Hf6ZnBi2 (P-62m)

This crystal was modelled from Zr6ZnBi2 (P-62m; itself a constructed crystal) by replacing Zr by Hf.

Method
The geometry is from r2SCAN (our DFT code, 500 eV cutoff) under symmetry constraints. Values from the hybrid HSE06 (our DFT code) and PBEsol (our DFT code) follow a separate relaxation.

Computing times, on virtual CPUs of a shared AMD EPYC server
Method | k-points | One run
r2SCAN (our DFT code) | 5×5×8 | 83 s on 1 CPU
PBEsol (our DFT code) | 5×5×8 | 64 s on 1 CPU
mBEEF (VASP) | 5×5×8 | not given
r2SCAN+SOC (our DFT code) | 5×5×8 | 2.1 min on 2 CPUs
HSE06 (our DFT code) | 5×5×8 | 5.2 min on 8 CPUs
One run is the wall time to compute the 9-atom cell from scratch, at fixed geometry with those k-points, plus any analysis of its bands, orbitals and charges, which differs between methods.

HSE06 tends to make a metal's bands too wide and its moments too large, so a GGA is often nearer to measurement. The density of states is a broadened average over interpolated bands, and can be 20% or more from the value at the Fermi level itself.

Structure
The crystal is hexagonal (P-62m). Its primitive cell in POSCAR format:
Hf6ZnBi2
1.0
7.6647 0 0
-3.8324 6.6378 0
0 0 3.8645
Zn Hf Bi
1 6 2
Direct
0 0 0
0.392 0 0
0.608 0.608 0
0 0.392 0
0.763 0 0.5
0.237 0.237 0.5
0 0.763 0.5
0.3333 0.6667 0.5
0.6667 0.3333 0.5

Stability
At 0 K, PBEsol finds no imaginary vibration at the zone centre.

Properties
Property | Method and value
Formation energy (eV/atom) | r2SCAN gives −0.240, HSE06 gives −0.256, PBEsol gives −0.230
Volume per atom (Å³) | r2SCAN gives 21.85, HSE06 gives 21.96, PBEsol gives 21.35
Bulk modulus (GPa) | r2SCAN gives 115, HSE06 gives 115, PBEsol gives 117
Density of states at E_F (states/eV per atom) | r2SCAN gives 0.41, HSE06 gives 0.34, PBEsol gives 0.42
Shear modulus (GPa) | r2SCAN gives 61, HSE06 gives 63, PBEsol gives 60
Debye temperature from elasticity (K) | r2SCAN gives 255, HSE06 gives 260, PBEsol gives 252

It has no band gap in r2SCAN, and the states at the Fermi level are mainly Hf d. It has none in HSE06 either.